Relaxed structures from a DFT study of atomic O adsorbed on bare WC(0001), ending in W

They can include metastable forms and reference structures, such as a clean host or a free molecule. Learned potentials proposed many of the starting structures, and made any amorphous part.

A slab (C36OW48), relaxed in r2SCAN+rVV10 with the first 36 atoms held:
85
Lattice="10.0706 0 0 -5.0353 8.7213 0 0 0 25" pbc="T T F"
W 0 0 5
W 5.035 0 5
W 2.518 1.454 5
W 7.553 1.454 5
W 0 2.907 5
W 5.035 2.907 5
W -2.518 4.361 5
W 2.518 4.361 5
W 0 5.814 5
W 5.035 5.814 5
W -2.518 7.268 5
W 2.518 7.268 5
C 1.679 0 6.416
C 6.714 0 6.416
C -0.839 1.454 6.416
C 4.196 1.454 6.416
C 1.679 2.907 6.416
C 6.714 2.907 6.416
C -0.839 4.361 6.416
C 4.196 4.361 6.416
C -3.357 5.814 6.416
C 1.679 5.814 6.416
C -0.839 7.268 6.416
C 4.196 7.268 6.416
W 0 0 7.833
W 5.035 0 7.833
W 2.518 1.454 7.833
W 7.553 1.454 7.833
W 0 2.907 7.833
W 5.035 2.907 7.833
W -2.518 4.361 7.833
W 2.518 4.361 7.833
W 0 5.814 7.833
W 5.035 5.814 7.833
W -2.518 7.268 7.833
W 2.518 7.268 7.833
C 1.678 0 9.255
C 6.714 0 9.255
C -0.839 1.454 9.254
C 4.196 1.454 9.252
C 1.679 2.906 9.252
C 6.714 2.908 9.252
C -0.839 4.361 9.255
C 4.196 4.361 9.254
C -3.357 5.814 9.252
C 1.679 5.815 9.252
C -0.84 7.268 9.254
C 4.195 7.268 9.252
W 5.033 0.001 10.67
W 2.517 1.454 10.675
W 7.552 1.455 10.67
W 0.002 2.906 10.67
W 5.037 2.903 10.67
W 2.513 4.36 10.67
W 7.551 4.359 10.675
W 0.001 5.814 10.67
W 5.037 5.817 10.67
W -2.519 7.265 10.67
W 2.518 7.266 10.675
W 5.033 8.718 10.67
C 6.707 0.005 12.101
C 4.195 1.458 12.106
C 9.23 1.45 12.108
C 1.682 2.907 12.106
C 6.707 2.906 12.106
C -0.833 4.358 12.101
C 4.194 4.357 12.08
C 1.681 5.808 12.106
C 6.708 5.807 12.106
C -0.841 7.265 12.108
C 4.193 7.26 12.106
C -3.362 8.712 12.102
W 5.023 0.009 13.458
W 2.494 1.414 13.461
W 7.547 1.466 13.457
W 0.014 2.901 13.458
W 5.03 2.912 13.483
W -2.474 4.356 13.461
W 2.525 4.359 13.483
W 0.013 5.814 13.457
W 5.03 5.805 13.48
W -2.526 7.249 13.458
W 2.492 7.303 13.461
W 5.024 8.705 13.458
O 4.193 4.356 14.669

A slab (C36OW48), relaxed in rev-vdW-DF2 with the first 36 atoms held:
85
Lattice="10.1008 0 0 -5.0504 8.7475 0 0 0 25.075" pbc="T T F"
W 0 0 5.015
W 5.05 0 5.015
W 2.526 1.458 5.015
W 7.576 1.458 5.015
W 0 2.916 5.015
W 5.05 2.916 5.015
W -2.526 4.374 5.015
W 2.526 4.374 5.015
W 0 5.831 5.015
W 5.05 5.831 5.015
W -2.526 7.29 5.015
W 2.526 7.29 5.015
C 1.684 0 6.435
C 6.734 0 6.435
C -0.842 1.458 6.435
C 4.209 1.458 6.435
C 1.684 2.916 6.435
C 6.734 2.916 6.435
C -0.841 4.374 6.435
C 4.209 4.374 6.435
C -3.367 5.831 6.435
C 1.684 5.831 6.435
C -0.842 7.29 6.435
C 4.209 7.29 6.435
W 0 0 7.856
W 5.05 0 7.856
W 2.526 1.458 7.856
W 7.576 1.458 7.856
W 0 2.916 7.856
W 5.05 2.916 7.856
W -2.526 4.374 7.856
W 2.526 4.374 7.856
W 0 5.831 7.856
W 5.05 5.831 7.856
W -2.526 7.29 7.856
W 2.526 7.29 7.856
C 1.683 0.001 9.28
C 6.734 0.001 9.282
C -0.842 1.459 9.283
C 4.208 1.458 9.283
C 1.684 2.916 9.282
C 6.733 2.916 9.28
C -0.841 4.375 9.28
C 4.209 4.373 9.28
C -3.367 5.832 9.282
C 1.684 5.832 9.283
C -0.841 7.289 9.28
C 4.209 7.291 9.28
W 2.523 1.456 10.703
W 7.573 1.46 10.703
W 0 2.918 10.703
W 5.051 2.917 10.707
W -2.523 4.37 10.702
W 2.528 4.373 10.703
W -0.001 5.832 10.707
W 5.046 5.832 10.702
W -2.523 7.293 10.702
W 2.527 7.291 10.703
W -5.05 8.746 10.707
W -0.001 8.745 10.703
C 4.204 1.45 12.139
C 9.254 1.465 12.138
C 1.682 2.914 12.146
C 6.732 2.923 12.143
C -0.849 4.376 12.144
C 4.215 4.376 12.144
C 1.692 5.831 12.138
C 6.732 5.83 12.118
C -0.847 7.283 12.143
C 4.214 7.285 12.144
C -3.37 8.74 12.143
C 1.682 8.746 12.145
W 10.076 0.039 13.501
W 2.514 1.443 13.498
W 7.564 1.469 13.498
W -0.006 2.93 13.497
W 5.027 2.877 13.501
W -2.529 4.38 13.523
W 2.54 4.37 13.498
W 0.045 5.83 13.501
W 5.057 5.831 13.523
W -2.529 7.284 13.519
W 2.54 7.292 13.497
W -0.008 8.731 13.498
O -3.368 5.831 14.72

A slab (C36OW48), relaxed in vdW-DF2 with the first 36 atoms held:
85
Lattice="10.3133 0 0 -5.1566 8.9315 0 0 0 25.6025" pbc="T T F"
W 0 0 5.12
W 5.156 0 5.12
W 2.579 1.489 5.12
W 7.735 1.489 5.12
W 0 2.977 5.12
W 5.156 2.977 5.12
W -2.579 4.466 5.12
W 2.579 4.466 5.12
W 0 5.954 5.12
W 5.156 5.954 5.12
W -2.579 7.443 5.12
W 2.579 7.443 5.12
C 1.719 0 6.571
C 6.876 0 6.571
C -0.859 1.489 6.571
C 4.297 1.489 6.571
C 1.719 2.977 6.571
C 6.876 2.977 6.571
C -0.859 4.466 6.571
C 4.297 4.466 6.571
C -3.438 5.954 6.571
C 1.72 5.954 6.571
C -0.859 7.443 6.571
C 4.297 7.443 6.571
W 0 0 8.022
W 5.156 0 8.022
W 2.579 1.489 8.022
W 7.735 1.489 8.022
W 0 2.977 8.022
W 5.156 2.977 8.022
W -2.579 4.466 8.022
W 2.579 4.466 8.022
W 0 5.954 8.022
W 5.156 5.954 8.022
W -2.579 7.443 8.022
W 2.579 7.443 8.022
C 1.719 0.001 9.472
C 6.876 0.001 9.474
C -0.859 1.489 9.475
C 4.297 1.489 9.475
C 1.719 2.978 9.474
C 6.875 2.978 9.472
C -0.859 4.467 9.472
C 4.298 4.466 9.472
C -3.438 5.955 9.474
C 1.719 5.955 9.475
C -0.859 7.443 9.472
C 4.298 7.444 9.472
W 2.577 1.488 10.922
W 7.734 1.491 10.922
W 0 2.979 10.922
W 5.158 2.979 10.928
W -2.576 4.462 10.922
W 2.581 4.466 10.922
W -0.003 5.955 10.928
W 5.152 5.955 10.922
W -2.576 7.447 10.922
W 2.58 7.444 10.922
W -5.155 8.93 10.928
W -0.001 8.93 10.922
C 4.293 1.482 12.386
C 9.449 1.495 12.385
C 1.718 2.976 12.393
C 6.877 2.984 12.392
C -0.867 4.466 12.392
C 4.302 4.47 12.392
C 1.726 5.953 12.385
C 6.874 5.953 12.365
C -0.866 7.439 12.391
C 4.301 7.436 12.392
C -3.438 8.924 12.391
C 1.718 8.93 12.393
W 10.286 0.045 13.777
W 2.567 1.473 13.774
W 7.723 1.501 13.773
W 5.131 2.933 13.777
W -0.005 2.994 13.773
W -2.58 4.468 13.8
W 2.595 4.462 13.774
W 0.052 5.953 13.777
W 5.159 5.955 13.8
W -2.579 7.442 13.797
W 2.595 7.447 13.773
W -0.008 8.914 13.774
O -3.438 5.954 15.017

A slab (C36OW48), relaxed in RPBE with the first 36 atoms held:
85
Lattice="10.1612 0 0 -5.0806 8.7998 0 0 0 25.225" pbc="T T F"
W 0 0 5.045
W 5.08 0 5.045
W 2.541 1.467 5.045
W 7.621 1.467 5.045
W 0 2.933 5.045
W 5.08 2.933 5.045
W -2.541 4.4 5.045
W 2.541 4.4 5.045
W 0 5.866 5.045
W 5.08 5.866 5.045
W -2.541 7.333 5.045
W 2.541 7.333 5.045
C 1.694 0 6.474
C 6.774 0 6.474
C -0.847 1.467 6.474
C 4.234 1.467 6.474
C 1.694 2.933 6.474
C 6.774 2.933 6.474
C -0.847 4.4 6.474
C 4.234 4.4 6.474
C -3.387 5.866 6.474
C 1.694 5.866 6.474
C -0.847 7.333 6.474
C 4.234 7.333 6.474
W 0 0 7.904
W 5.08 0 7.904
W 2.541 1.467 7.904
W 7.621 1.467 7.904
W 0 2.933 7.904
W 5.08 2.933 7.904
W -2.541 4.4 7.904
W 2.541 4.4 7.904
W 0 5.866 7.904
W 5.08 5.866 7.904
W -2.541 7.333 7.904
W 2.541 7.333 7.904
C 1.693 0.001 9.334
C 6.774 0.001 9.336
C -0.847 1.467 9.337
C 4.234 1.467 9.337
C 1.694 2.934 9.336
C 6.774 2.934 9.334
C -0.846 4.401 9.334
C 4.235 4.4 9.335
C -3.387 5.867 9.337
C 1.694 5.867 9.337
C -0.846 7.333 9.334
C 4.234 7.334 9.335
W 2.539 1.465 10.765
W 7.619 1.469 10.765
W 0 2.936 10.764
W 5.081 2.934 10.769
W -2.538 4.397 10.765
W 2.543 4.4 10.765
W -0.002 5.867 10.77
W 5.077 5.867 10.765
W -2.538 7.337 10.765
W 2.542 7.334 10.764
W -5.08 8.799 10.77
W -0.001 8.798 10.765
C 4.229 1.459 12.21
C 9.309 1.473 12.209
C 1.693 2.932 12.216
C 6.772 2.94 12.215
C -0.853 4.402 12.215
C 4.24 4.402 12.215
C 1.702 5.865 12.209
C 6.773 5.865 12.189
C -0.852 7.327 12.214
C 4.239 7.329 12.215
C -3.39 8.792 12.214
C 1.692 8.798 12.216
W 10.136 0.038 13.576
W 2.53 1.452 13.574
W 7.61 1.478 13.574
W -0.006 2.947 13.573
W 5.058 2.894 13.576
W -2.545 4.407 13.6
W 2.555 4.396 13.574
W 0.045 5.864 13.576
W 5.089 5.866 13.6
W -2.544 7.327 13.597
W 2.555 7.335 13.573
W -0.008 8.783 13.574
O 6.773 5.865 14.815
